Relaxed structures: Pm-3m ScAl3(100) on P42/mnm NiF2(100)

5 cells of ScAl3(100) on 6 of NiF2(100), with [02-1] along [001]; the film is strained by +1.3% and +0.6% in the plane and −0.4% along its normal. The learned potential PET-MAD placed the film on the substrate, for up to three pairs of terminations. DFT then relaxed up to 6 Å on each side of the interface, with the rest of the substrate held and the rest of the film rigid, and the same atoms of each slab alone.

The interface (45 Al, 96 F, 48 Ni and 15 Sc atoms), relaxed in r2SCAN+rVV10:
204
Lattice="9.1733 0 0 0 9.2369 0 0 0 44.8" pbc="T T F"
F -0.001 1.661 7.122
F 3.057 1.661 7.122
F 6.115 1.661 7.122
F -0.001 6.279 7.122
F 3.057 6.279 7.122
F 6.115 6.279 7.122
Ni 1.528 2.248 8.098
Ni 4.586 2.248 8.098
Ni 7.644 2.248 8.098
Ni 1.528 6.866 8.098
Ni 4.586 6.866 8.098
Ni 7.644 6.866 8.098
F -0.001 3.317 8.949
F 3.057 3.317 8.949
F 6.115 3.317 8.949
F -0.001 7.935 8.949
F 3.057 7.935 8.949
F 6.115 7.935 8.949
F 1.528 0.944 9.54
F 4.585 0.944 9.54
F 7.643 0.944 9.54
F 1.528 5.562 9.54
F 4.585 5.562 9.54
F 7.643 5.562 9.54
Ni 3.056 0.002 10.42
Ni 6.114 0.002 10.42
Ni 9.172 0.002 10.42
Ni 3.056 4.62 10.42
Ni 6.114 4.62 10.42
Ni 9.172 4.62 10.42
F 1.528 3.695 11.306
F 4.586 3.695 11.306
F 7.644 3.695 11.306
F 1.528 8.313 11.306
F 4.586 8.313 11.306
F 7.644 8.313 11.306
F 0 1.394 11.815
F 3.058 1.394 11.815
F 6.116 1.394 11.815
F 0 6.013 11.815
F 3.058 6.013 11.815
F 6.116 6.013 11.815
Ni 1.529 2.309 12.707
Ni 4.587 2.309 12.707
Ni 7.644 2.309 12.707
Ni 1.529 6.928 12.707
Ni 4.587 6.928 12.707
Ni 7.644 6.928 12.707
F 0 3.22 13.618
F 3.058 3.22 13.618
F 6.115 3.22 13.618
F 0 7.839 13.618
F 3.058 7.839 13.618
F 6.115 7.839 13.618
F 1.529 0.911 14.106
F 4.587 0.911 14.106
F 7.644 0.911 14.106
F 1.529 5.529 14.106
F 4.587 5.529 14.106
F 7.644 5.529 14.106
Ni 0 0 15.017
Ni 3.058 0 15.017
Ni 6.115 0 15.017
Ni 0 4.618 15.017
Ni 3.058 4.618 15.017
Ni 6.115 4.618 15.017
F 1.529 3.707 15.928
F 4.587 3.707 15.928
F 7.644 3.707 15.928
F 1.529 8.326 15.928
F 4.587 8.326 15.928
F 7.644 8.326 15.928
F 0 1.398 16.415
F 3.058 1.398 16.415
F 6.115 1.398 16.415
F 0 6.017 16.415
F 3.058 6.017 16.415
F 6.115 6.017 16.415
Ni 1.529 2.309 17.326
Ni 4.587 2.309 17.326
Ni 7.644 2.309 17.326
Ni 1.529 6.928 17.326
Ni 4.587 6.928 17.326
Ni 7.644 6.928 17.326
F 0 3.22 18.237
F 3.058 3.22 18.237
F 6.115 3.22 18.237
F 0 7.839 18.237
F 3.058 7.839 18.237
F 6.115 7.839 18.237
F 1.529 0.911 18.724
F 4.587 0.911 18.724
F 7.644 0.911 18.724
F 1.529 5.529 18.724
F 4.587 5.529 18.724
F 7.644 5.529 18.724
Ni 0 0 19.635
Ni 3.058 0 19.635
Ni 6.115 0 19.635
Ni 0 4.618 19.635
Ni 3.058 4.618 19.635
Ni 6.115 4.618 19.635
F 1.536 3.668 20.476
F 4.593 3.664 20.485
F 7.642 3.668 20.506
F 1.528 8.311 20.516
F 4.582 8.29 20.498
F 7.644 8.282 20.509
F 6.135 1.336 21.129
F 3.062 1.353 21.109
F 9.172 1.375 21.093
F 0.001 5.988 21.111
F 3.049 5.979 21.148
F 6.125 5.977 21.112
Ni 4.597 2.342 21.943
Ni 1.53 2.369 21.94
Ni 7.672 2.344 21.986
Ni 1.49 7.034 21.997
Ni 4.603 6.971 21.968
Ni 7.649 6.959 22.011
F 0.046 3.425 22.73
F 3.09 3.388 22.727
F 6.111 3.31 22.776
F 3.089 7.986 22.795
F 6.104 7.984 22.79
F 9.11 7.938 22.854
F 1.437 1.146 23.477
F 1.52 5.777 23.523
F 7.668 1.052 23.554
F 4.564 1.189 23.584
F 7.638 5.625 23.608
F 4.772 5.708 23.589
Ni 3.135 4.845 24.127
Ni 6.11 0.106 24.299
Ni 2.933 0.199 24.261
Ni 6.194 4.519 24.418
Ni 0.059 4.701 24.358
Ni 9.145 0.365 24.764
F 7.841 3.324 24.849
F 1.47 8.18 24.874
F 1.746 3.725 24.984
F 4.457 8.501 25.139
F 4.364 3.559 25.311
F 6.908 7.61 25.387
Sc 8.159 2.406 26.632
Sc 6.457 6.108 26.726
Al 7.444 8.905 26.674
Sc 4.561 0.549 26.767
Al 1.76 1.395 26.81
Sc 2.672 4.227 26.773
Sc 0.961 7.87 26.763
Al 5.442 3.398 26.9
Al 3.657 6.888 27.01
Al 9.14 5.216 27.053
Al 9.167 0.558 28.83
Al 6.447 1.475 28.801
Al 3.64 2.408 28.81
Al 0.878 3.283 28.814
Al 7.332 4.247 28.84
Al 8.237 7.086 28.826
Al 5.524 7.956 28.788
Al 2.723 8.872 28.828
Al 4.591 5.145 28.855
Al 1.818 6.08 28.891
Sc 4.587 0.567 30.869
Al 1.817 1.48 30.89
Sc 8.251 2.416 30.919
Al 5.495 3.335 30.878
Sc 2.742 4.242 30.915
Al 9.159 5.181 30.89
Sc 6.412 6.118 30.903
Al 3.669 7.036 30.886
Sc 0.914 7.951 30.917
Al 7.34 8.895 30.897
Al 9.167 0.564 32.941
Al 6.415 1.492 32.942
Al 3.663 2.411 32.941
Al 0.911 3.339 32.942
Al 7.332 4.259 32.941
Al 4.581 5.187 32.942
Al 1.828 6.106 32.941
Al 8.25 7.034 32.942
Al 5.498 7.954 32.941
Al 2.746 8.882 32.942
Sc 4.579 0.565 34.961
Al 1.828 1.489 35.019
Sc 8.248 2.413 34.961
Al 5.497 3.337 35.019
Sc 2.744 4.26 34.961
Al 9.166 5.184 35.019
Sc 6.413 6.107 34.961
Al 3.662 7.032 35.019
Sc 0.909 7.955 34.961
Al 7.332 8.879 35.019
Al 9.167 0.567 37.043
Al 6.414 1.493 37.044
Al 3.663 2.414 37.043
Al 0.91 3.341 37.044
Al 7.332 4.261 37.043
Al 4.58 5.188 37.044
Al 1.828 6.109 37.043
Al 8.249 7.035 37.044
Al 5.498 7.956 37.043
Al 2.745 8.883 37.044

The strained slab of Pm-3m ScAl3(100) alone (45 Al and 15 Sc atoms), relaxed in r2SCAN+rVV10:
60
Lattice="9.1733 0 0 0 9.2369 0 0 0 24" pbc="T T F"
Sc 4.537 0.973 6.882
Sc 8.207 2.821 6.882
Sc 2.703 4.668 6.882
Sc 6.372 6.515 6.882
Sc 0.868 8.363 6.882
Al 7.289 0.05 6.956
Al 1.785 1.897 6.956
Al 5.455 3.745 6.956
Al 9.124 5.592 6.956
Al 3.62 7.44 6.956
Al 2.703 0.05 8.905
Al 9.124 0.973 8.903
Al 6.372 1.897 8.905
Al 3.62 2.82 8.903
Al 0.868 3.744 8.905
Al 7.289 4.668 8.903
Al 4.537 5.592 8.905
Al 1.786 6.515 8.903
Al 8.207 7.439 8.905
Al 5.455 8.363 8.903
Al 7.289 0.049 10.973
Sc 4.537 0.972 10.964
Al 1.785 1.896 10.973
Sc 8.207 2.82 10.964
Al 5.454 3.744 10.973
Sc 2.703 4.667 10.964
Al 9.124 5.591 10.973
Sc 6.372 6.514 10.964
Al 3.62 7.438 10.973
Sc 0.868 8.362 10.964
Al 2.703 0.05 13.006
Al 9.123 0.97 13.005
Al 6.372 1.898 13.006
Al 3.619 2.817 13.005
Al 0.868 3.745 13.006
Al 7.289 4.665 13.005
Al 4.537 5.593 13.006
Al 1.785 6.512 13.005
Al 8.207 7.44 13.006
Al 5.454 8.359 13.005
Sc 4.535 0.971 15.025
Sc 8.204 2.818 15.025
Sc 2.7 4.666 15.025
Sc 6.37 6.513 15.025
Sc 0.866 8.361 15.025
Al 7.288 0.048 15.083
Al 1.784 1.895 15.083
Al 5.454 3.743 15.083
Al 9.123 5.59 15.083
Al 3.619 7.437 15.083
Al 2.701 0.051 17.108
Al 9.124 0.972 17.107
Al 6.371 1.899 17.108
Al 3.62 2.82 17.107
Al 0.867 3.746 17.108
Al 7.289 4.667 17.107
Al 4.536 5.593 17.108
Al 1.785 6.514 17.107
Al 8.206 7.441 17.108
Al 5.454 8.362 17.107

The interface (45 Al, 96 F, 48 Ni and 15 Sc atoms), relaxed in r2SCAN+rVV10:
204
Lattice="9.1733 0 0 0 9.2369 0 0 0 43.2" pbc="T T F"
F -0.001 1.661 6.61
F 3.057 1.661 6.61
F 6.115 1.661 6.61
F -0.001 6.279 6.61
F 3.057 6.279 6.61
F 6.115 6.279 6.61
Ni 1.528 2.248 7.586
Ni 4.586 2.248 7.586
Ni 7.644 2.248 7.586
Ni 1.528 6.866 7.586
Ni 4.586 6.866 7.586
Ni 7.644 6.866 7.586
F -0.001 3.317 8.437
F 3.057 3.317 8.437
F 6.115 3.317 8.437
F -0.001 7.935 8.437
F 3.057 7.935 8.437
F 6.115 7.935 8.437
F 1.528 0.944 9.028
F 4.585 0.944 9.028
F 7.643 0.944 9.028
F 1.528 5.562 9.028
F 4.585 5.562 9.028
F 7.643 5.562 9.028
Ni 3.056 0.002 9.908
Ni 6.114 0.002 9.908
Ni 9.172 0.002 9.908
Ni 3.056 4.62 9.908
Ni 6.114 4.62 9.908
Ni 9.172 4.62 9.908
F 1.528 3.695 10.794
F 4.586 3.695 10.794
F 7.644 3.695 10.794
F 1.528 8.313 10.794
F 4.586 8.313 10.794
F 7.644 8.313 10.794
F 0 1.394 11.303
F 3.058 1.394 11.303
F 6.116 1.394 11.303
F 0 6.013 11.303
F 3.058 6.013 11.303
F 6.116 6.013 11.303
Ni 1.529 2.309 12.195
Ni 4.587 2.309 12.195
Ni 7.644 2.309 12.195
Ni 1.529 6.928 12.195
Ni 4.587 6.928 12.195
Ni 7.644 6.928 12.195
F 0 3.22 13.107
F 3.058 3.22 13.107
F 6.115 3.22 13.107
F 0 7.839 13.107
F 3.058 7.839 13.107
F 6.115 7.839 13.107
F 1.529 0.911 13.594
F 4.587 0.911 13.594
F 7.644 0.911 13.594
F 1.529 5.529 13.594
F 4.587 5.529 13.594
F 7.644 5.529 13.594
Ni 0 0 14.505
Ni 3.058 0 14.505
Ni 6.115 0 14.505
Ni 0 4.618 14.505
Ni 3.058 4.618 14.505
Ni 6.115 4.618 14.505
F 1.529 3.707 15.416
F 4.587 3.707 15.416
F 7.644 3.707 15.416
F 1.529 8.326 15.416
F 4.587 8.326 15.416
F 7.644 8.326 15.416
F 0 1.398 15.903
F 3.058 1.398 15.903
F 6.115 1.398 15.903
F 0 6.017 15.903
F 3.058 6.017 15.903
F 6.115 6.017 15.903
Ni 1.529 2.309 16.814
Ni 4.587 2.309 16.814
Ni 7.644 2.309 16.814
Ni 1.529 6.928 16.814
Ni 4.587 6.928 16.814
Ni 7.644 6.928 16.814
F 0 3.22 17.725
F 3.058 3.22 17.725
F 6.115 3.22 17.725
F 0 7.839 17.725
F 3.058 7.839 17.725
F 6.115 7.839 17.725
F 1.529 0.911 18.212
F 4.587 0.911 18.212
F 7.644 0.911 18.212
F 1.529 5.529 18.212
F 4.587 5.529 18.212
F 7.644 5.529 18.212
Ni 0 0 19.123
Ni 3.058 0 19.123
Ni 6.115 0 19.123
Ni 0 4.618 19.123
Ni 3.058 4.618 19.123
Ni 6.115 4.618 19.123
F 1.531 3.691 20.04
F 4.576 3.683 20.024
F 7.639 3.672 20.018
F 1.531 8.302 19.99
F 4.593 8.317 19.998
F 7.645 8.313 19.993
F 9.171 6.019 20.534
F 0.021 1.363 20.599
F 3.039 1.363 20.614
F 6.119 1.364 20.579
F 3.059 6.018 20.554
F 6.096 6 20.58
Ni 1.536 6.967 21.441
Ni 7.648 6.978 21.427
Ni 1.517 2.349 21.519
Ni 4.574 2.319 21.465
Ni 7.653 2.294 21.477
Ni 4.572 7.005 21.451
F 6.098 3.279 22.293
F 9.121 3.318 22.319
F 0.025 7.923 22.288
F 6.14 7.927 22.324
F 3.06 7.984 22.294
F 3.059 3.275 22.408
F 1.398 5.632 22.941
F 7.589 5.64 22.892
F 4.413 5.708 22.943
F 4.738 1.035 23.006
F 7.746 0.958 23.033
F 1.533 1.034 23.05
Ni 5.98 4.776 23.601
Ni 3.188 0.219 23.818
Ni 6.251 0.034 23.932
Ni 9.049 4.739 23.877
Ni 2.854 4.777 23.899
Ni 0.074 9.176 23.913
F 1.172 3.36 24.596
F 7.362 3.68 24.585
F 7.813 7.699 24.633
F 4.757 8.004 24.588
F 1.858 8.215 24.62
F 4.524 3.966 24.768
Al 8.15 6.684 26.105
Al 6.155 1.147 26.275
Al 3.402 1.807 26.276
Al 0.839 2.991 26.335
Al 4.175 4.922 26.312
Al 1.575 5.774 26.27
Al 5.056 7.693 26.326
Al 8.854 0.48 26.355
Al 7.251 3.953 26.358
Al 2.24 8.582 26.374
Al 5.23 3.009 28.172
Sc 6.155 5.815 28.24
Al 7.044 8.604 28.203
Al 8.958 4.892 28.303
Al 3.327 6.724 28.305
Sc 4.283 0.22 28.433
Al 1.553 1.173 28.365
Sc 7.992 2.159 28.404
Sc 2.508 3.921 28.412
Sc 0.581 7.65 28.395
Al 8.869 0.275 30.389
Al 6.141 1.195 30.37
Al 3.398 2.11 30.395
Al 0.638 3.059 30.397
Al 7.046 3.984 30.359
Al 4.326 4.891 30.363
Al 1.549 5.811 30.396
Al 7.951 6.737 30.363
Al 5.227 7.64 30.362
Al 2.45 8.567 30.396
Sc 4.301 0.272 32.407
Al 1.55 1.195 32.416
Sc 7.97 2.119 32.407
Al 5.219 3.042 32.416
Sc 2.466 3.966 32.407
Al 8.888 4.889 32.416
Sc 6.136 5.814 32.407
Al 3.384 6.737 32.416
Sc 0.632 7.661 32.407
Al 7.054 8.584 32.416
Al 8.889 0.275 34.474
Al 6.136 1.2 34.473
Al 3.385 2.122 34.474
Al 0.632 3.048 34.473
Al 7.054 3.969 34.474
Al 4.301 4.895 34.473
Al 1.55 5.817 34.474
Al 7.97 6.743 34.473
Al 5.219 7.664 34.474
Al 2.466 8.59 34.473
Sc 4.3 0.274 36.47
Al 1.55 1.199 36.493
Sc 7.969 2.121 36.47
Al 5.219 3.046 36.493
Sc 2.465 3.969 36.47
Al 8.889 4.894 36.493
Sc 6.135 5.816 36.47
Al 3.385 6.741 36.493
Sc 0.631 7.663 36.47
Al 7.054 8.588 36.493

The strained slab of Pm-3m ScAl3(100) alone (45 Al and 15 Sc atoms), relaxed in r2SCAN+rVV10:
60
Lattice="9.1733 0 0 0 9.2369 0 0 0 24" pbc="T T F"
Al 8.877 0.344 6.866
Al 6.124 1.269 6.864
Al 3.373 2.192 6.866
Al 0.62 3.116 6.864
Al 7.042 4.039 6.866
Al 4.29 4.963 6.864
Al 1.538 5.886 6.866
Al 7.959 6.811 6.864
Al 5.207 7.734 6.866
Al 2.455 8.658 6.864
Al 1.538 1.268 8.913
Al 5.207 3.115 8.913
Al 8.877 4.963 8.913
Al 3.373 6.81 8.913
Al 7.042 8.658 8.913
Sc 4.29 0.344 8.981
Sc 7.96 2.192 8.981
Sc 2.455 4.039 8.981
Sc 6.125 5.887 8.981
Sc 0.621 7.734 8.981
Al 8.877 0.344 10.989
Al 6.125 1.268 10.99
Al 3.373 2.191 10.989
Al 0.621 3.115 10.99
Al 7.043 4.039 10.989
Al 4.29 4.963 10.99
Al 1.538 5.886 10.989
Al 7.96 6.81 10.99
Al 5.208 7.734 10.989
Al 2.456 8.657 10.99
Sc 4.291 0.344 13.023
Al 1.539 1.267 13.032
Sc 7.96 2.191 13.023
Al 5.209 3.114 13.032
Sc 2.456 4.039 13.023
Al 8.878 4.962 13.032
Sc 6.125 5.886 13.023
Al 3.374 6.809 13.032
Sc 0.621 7.733 13.023
Al 7.043 8.656 13.032
Al 8.878 0.347 15.09
Al 6.125 1.273 15.089
Al 3.374 2.194 15.09
Al 0.621 3.12 15.089
Al 7.043 4.042 15.09
Al 4.291 4.968 15.089
Al 1.54 5.889 15.09
Al 7.96 6.815 15.089
Al 5.209 7.736 15.09
Al 2.456 8.662 15.089
Sc 4.29 0.346 17.086
Al 1.54 1.271 17.109
Sc 7.959 2.194 17.086
Al 5.209 3.119 17.109
Sc 2.455 4.041 17.086
Al 8.878 4.966 17.109
Sc 6.124 5.888 17.086
Al 3.374 6.814 17.109
Sc 0.62 7.736 17.086
Al 7.044 8.661 17.109
